Relaxed structures: Pm-3m Sr3BiN(110) on Fm-3m SrF2(111)

3 cells of Sr3BiN(110) on 8 of SrF2(111), with [1-10] along [1-21]; the film is strained by +4.5% and −4.0% in the plane and +0.2% along its normal. The learned potential PET-MAD placed the film on the substrate, for up to three pairs of terminations. DFT then relaxed up to 6 Å on each side of the interface, with the rest of the substrate held and the rest of the film rigid, and the same atoms of each slab alone.

The interface (18 Bi, 96 F, 18 N and 102 Sr atoms), relaxed in r2SCAN+rVV10:
234
Lattice="0 7.0715 0 -16.3309 0 0 0 0 56" pbc="T T F"
F -16.327 0.002 7.234
F -12.244 0.002 7.234
F -8.161 0.002 7.234
F -4.078 0.002 7.234
F -14.285 3.538 7.234
F -10.203 3.538 7.234
F -6.12 3.538 7.234
F -2.037 3.538 7.234
Sr -14.288 1.178 8.049
Sr -10.205 1.178 8.049
Sr -6.122 1.178 8.049
Sr -2.039 1.178 8.049
Sr -16.329 4.714 8.049
Sr -12.246 4.714 8.049
Sr -8.164 4.714 8.049
Sr -4.081 4.714 8.049
F -16.327 2.357 8.888
F -12.244 2.357 8.888
F -8.162 2.357 8.888
F -4.079 2.357 8.888
F -14.286 5.893 8.888
F -10.203 5.893 8.888
F -6.12 5.893 8.888
F -2.038 5.893 8.888
F -14.288 1.18 10.526
F -10.206 1.18 10.526
F -6.123 1.18 10.526
F -2.04 1.18 10.526
F -12.247 4.716 10.526
F -8.164 4.716 10.526
F -4.081 4.716 10.526
F 0.001 4.716 10.526
Sr -12.25 2.357 11.365
Sr -8.168 2.357 11.365
Sr -4.085 2.357 11.365
Sr -0.002 2.357 11.365
Sr -14.292 5.893 11.365
Sr -10.209 5.893 11.365
Sr -6.126 5.893 11.365
Sr -2.043 5.893 11.365
F -12.248 0 12.202
F -8.165 0 12.202
F -4.083 0 12.202
F 0 0 12.202
F -14.29 3.536 12.202
F -10.207 3.536 12.202
F -6.124 3.536 12.202
F -2.041 3.536 12.202
F -12.248 2.357 13.869
F -8.165 2.357 13.869
F -4.083 2.357 13.869
F 0 2.357 13.869
F -14.29 5.893 13.869
F -10.207 5.893 13.869
F -6.124 5.893 13.869
F -2.041 5.893 13.869
Sr -12.248 0 14.702
Sr -8.165 0 14.702
Sr -4.083 0 14.702
Sr 0 0 14.702
Sr -14.29 3.536 14.702
Sr -10.207 3.536 14.702
Sr -6.124 3.536 14.702
Sr -2.041 3.536 14.702
F -14.29 1.179 15.535
F -10.207 1.179 15.535
F -6.124 1.179 15.535
F -2.041 1.179 15.535
F -12.248 4.714 15.535
F -8.165 4.714 15.535
F -4.083 4.714 15.535
F 0 4.714 15.535
F -12.248 0 17.202
F -8.165 0 17.202
F -4.083 0 17.202
F 0 0 17.202
F -14.29 3.536 17.202
F -10.207 3.536 17.202
F -6.124 3.536 17.202
F -2.041 3.536 17.202
Sr -14.29 1.179 18.035
Sr -10.207 1.179 18.035
Sr -6.124 1.179 18.035
Sr -2.041 1.179 18.035
Sr -12.248 4.714 18.035
Sr -8.165 4.714 18.035
Sr -4.083 4.714 18.035
Sr 0 4.714 18.035
F -12.248 2.357 18.869
F -8.165 2.357 18.869
F -4.083 2.357 18.869
F 0 2.357 18.869
F -14.29 5.893 18.869
F -10.207 5.893 18.869
F -6.124 5.893 18.869
F -2.041 5.893 18.869
F -14.29 1.179 20.536
F -10.207 1.179 20.536
F -6.124 1.179 20.536
F -2.041 1.179 20.536
F -12.248 4.714 20.536
F -8.165 4.714 20.536
F -4.083 4.714 20.536
F 0 4.714 20.536
Sr -12.236 2.359 21.325
Sr -0.014 2.358 21.329
Sr -14.29 5.93 21.33
Sr -8.143 2.34 21.415
Sr -4.104 2.338 21.421
Sr -10.191 5.905 21.357
Sr -6.123 5.87 21.399
Sr -2.058 5.903 21.362
F -14.29 3.569 22.102
F -12.225 0.012 22.172
F -0.027 0.011 22.177
F -10.187 3.545 22.19
F -2.062 3.542 22.201
F -8.138 7.045 22.243
F -4.107 7.043 22.248
F -6.123 3.524 22.279
F -16.319 2.353 23.781
F -12.259 2.36 23.773
F -10.192 5.977 23.836
F -2.058 5.967 23.847
F -14.29 6.08 23.769
F -8.125 2.246 23.934
F -4.127 2.239 23.946
F -6.123 5.842 23.934
Sr -14.285 3.683 24.483
Sr -10.302 3.605 24.619
Sr -1.944 3.595 24.638
Sr -12.238 0.067 24.652
Sr -0.011 0.058 24.659
Sr -4.092 6.942 24.791
Sr -8.157 6.953 24.777
Sr -6.131 3.481 24.854
F -16.269 4.793 25.169
F -12.303 4.804 25.16
F -8.256 4.574 25.434
F -14.29 1.363 25.452
F -4 4.558 25.451
F -10.157 1.277 25.577
F -2.096 1.266 25.596
F -6.125 1.014 25.844
Sr -8.922 2.302 27.573
Sr -3.414 2.306 27.56
Sr -14.34 2.25 27.723
Sr -6.156 0.19 28.771
N -8.874 0.446 28.991
N -3.487 0.449 28.981
Bi -11.58 3.696 29.006
Bi -6.166 3.731 28.958
Bi -0.767 3.7 29.01
Sr -11.538 0.154 29.087
Sr -0.789 0.155 29.078
N -14.362 0.409 29.1
Sr -14.337 5.349 30.502
Sr -8.803 5.41 30.523
Sr -3.527 5.414 30.526
Sr -8.808 1.884 31.011
Sr -3.526 1.889 31.003
Sr -14.34 1.816 31.114
N -14.342 3.847 32.614
Sr -11.584 3.87 32.608
N -8.877 3.854 32.611
N -3.472 3.854 32.612
Sr -0.753 3.871 32.611
Bi -11.584 0.276 32.668
Bi -6.169 0.273 32.655
Bi -0.762 0.276 32.669
Sr -6.166 3.878 32.655
Sr -14.336 2.087 34.471
Sr -8.892 2.087 34.471
Sr -3.449 2.087 34.471
Sr -14.336 5.623 34.471
Sr -8.892 5.623 34.471
Sr -3.449 5.623 34.471
N -14.336 0.32 36.317
Sr -11.614 0.32 36.317
N -8.892 0.32 36.317
Sr -6.17 0.32 36.317
N -3.449 0.32 36.317
Sr -0.727 0.32 36.317
Bi -11.614 3.855 36.317
Bi -6.17 3.855 36.317
Bi -0.727 3.855 36.317
Sr -14.336 2.087 38.163
Sr -8.892 2.087 38.163
Sr -3.449 2.087 38.163
Sr -14.336 5.623 38.163
Sr -8.892 5.623 38.163
Sr -3.449 5.623 38.163
Bi -11.614 0.32 40.008
Bi -6.17 0.32 40.008
Bi -0.727 0.32 40.008
N -14.336 3.855 40.008
Sr -11.614 3.855 40.008
N -8.892 3.855 40.008
Sr -6.17 3.855 40.008
N -3.449 3.855 40.008
Sr -0.727 3.855 40.008
Sr -14.336 2.087 41.854
Sr -8.892 2.087 41.854
Sr -3.449 2.087 41.854
Sr -14.336 5.623 41.854
Sr -8.892 5.623 41.854
Sr -3.449 5.623 41.854
N -14.336 0.32 43.7
Sr -11.614 0.32 43.7
N -8.892 0.32 43.7
Sr -6.17 0.32 43.7
N -3.449 0.32 43.7
Sr -0.727 0.32 43.7
Bi -11.614 3.855 43.7
Bi -6.17 3.855 43.7
Bi -0.727 3.855 43.7
Sr -14.333 5.457 45.338
Sr -8.89 5.457 45.338
Sr -3.446 5.457 45.338
Sr -14.331 1.92 45.778
Sr -8.888 1.92 45.778
Sr -3.444 1.92 45.778
Bi -11.616 0.153 47.276
Bi -6.172 0.153 47.276
Bi -0.728 0.153 47.276
Sr -11.607 3.661 47.4
Sr -6.163 3.661 47.4
Sr -0.719 3.661 47.4
N -14.349 3.999 47.365
N -8.906 3.999 47.365
N -3.462 3.999 47.365
Sr -14.338 5.823 48.786
Sr -8.895 5.823 48.786
Sr -3.451 5.823 48.786

The strained slab of Pm-3m Sr3BiN(110) alone (18 Bi, 18 N and 54 Sr atoms), relaxed in r2SCAN+rVV10:
90
Lattice="0 7.0715 0 -16.3309 0 0 0 0 34.56" pbc="T T F"
Sr -14.339 2.328 6.667
Sr -8.892 2.327 6.667
Sr -3.452 2.326 6.667
Sr -11.657 0.168 8.105
Sr -6.21 0.169 8.11
Sr -0.768 0.169 8.108
N -14.301 0.494 8.111
N -8.854 0.495 8.112
N -3.414 0.494 8.112
Bi -11.614 3.694 8.146
Bi -6.17 3.694 8.147
Bi -0.728 3.693 8.146
Sr -14.349 5.439 9.643
Sr -8.903 5.441 9.645
Sr -3.459 5.439 9.643
Sr -14.347 1.913 10.131
Sr -8.91 1.915 10.13
Sr -3.464 1.914 10.131
N -14.34 3.886 11.722
Sr -11.622 3.896 11.744
N -8.897 3.887 11.723
Sr -6.178 3.895 11.744
N -3.453 3.886 11.723
Sr -0.733 3.894 11.743
Bi -11.619 0.295 11.764
Bi -6.176 0.295 11.765
Bi -0.731 0.295 11.764
Sr -14.337 2.114 13.577
Sr -8.894 2.114 13.577
Sr -3.45 2.114 13.577
Sr -14.337 5.65 13.577
Sr -8.894 5.65 13.577
Sr -3.45 5.65 13.577
N -14.337 0.346 15.423
Sr -11.616 0.346 15.423
N -8.894 0.346 15.423
Sr -6.172 0.346 15.423
N -3.45 0.346 15.423
Sr -0.728 0.346 15.423
Bi -11.616 3.882 15.423
Bi -6.172 3.882 15.423
Bi -0.728 3.882 15.423
Sr -14.337 2.114 17.269
Sr -8.894 2.114 17.269
Sr -3.45 2.114 17.269
Sr -14.337 5.65 17.269
Sr -8.894 5.65 17.269
Sr -3.45 5.65 17.269
Bi -11.616 0.346 19.114
Bi -6.172 0.346 19.114
Bi -0.728 0.346 19.114
N -14.337 3.882 19.114
Sr -11.616 3.882 19.114
N -8.894 3.882 19.114
Sr -6.172 3.882 19.114
N -3.45 3.882 19.114
Sr -0.728 3.882 19.114
Sr -14.337 2.114 20.96
Sr -8.894 2.114 20.96
Sr -3.45 2.114 20.96
Sr -14.337 5.65 20.96
Sr -8.894 5.65 20.96
Sr -3.45 5.65 20.96
N -14.337 0.346 22.806
Sr -11.616 0.346 22.806
N -8.894 0.346 22.806
Sr -6.172 0.346 22.806
N -3.45 0.346 22.806
Sr -0.728 0.346 22.806
Bi -11.616 3.882 22.806
Bi -6.172 3.882 22.806
Bi -0.728 3.882 22.806
Sr -14.335 5.483 24.444
Sr -8.891 5.483 24.444
Sr -3.448 5.483 24.444
Sr -14.333 1.946 24.884
Sr -8.889 1.946 24.884
Sr -3.446 1.946 24.884
Bi -11.617 0.179 26.381
Bi -6.173 0.179 26.381
Bi -0.73 0.179 26.381
Sr -11.608 3.687 26.506
Sr -6.165 3.687 26.506
Sr -0.721 3.687 26.506
N -14.351 4.025 26.471
N -8.907 4.025 26.471
N -3.464 4.025 26.471
Sr -14.34 5.85 27.892
Sr -8.896 5.85 27.892
Sr -3.453 5.85 27.892
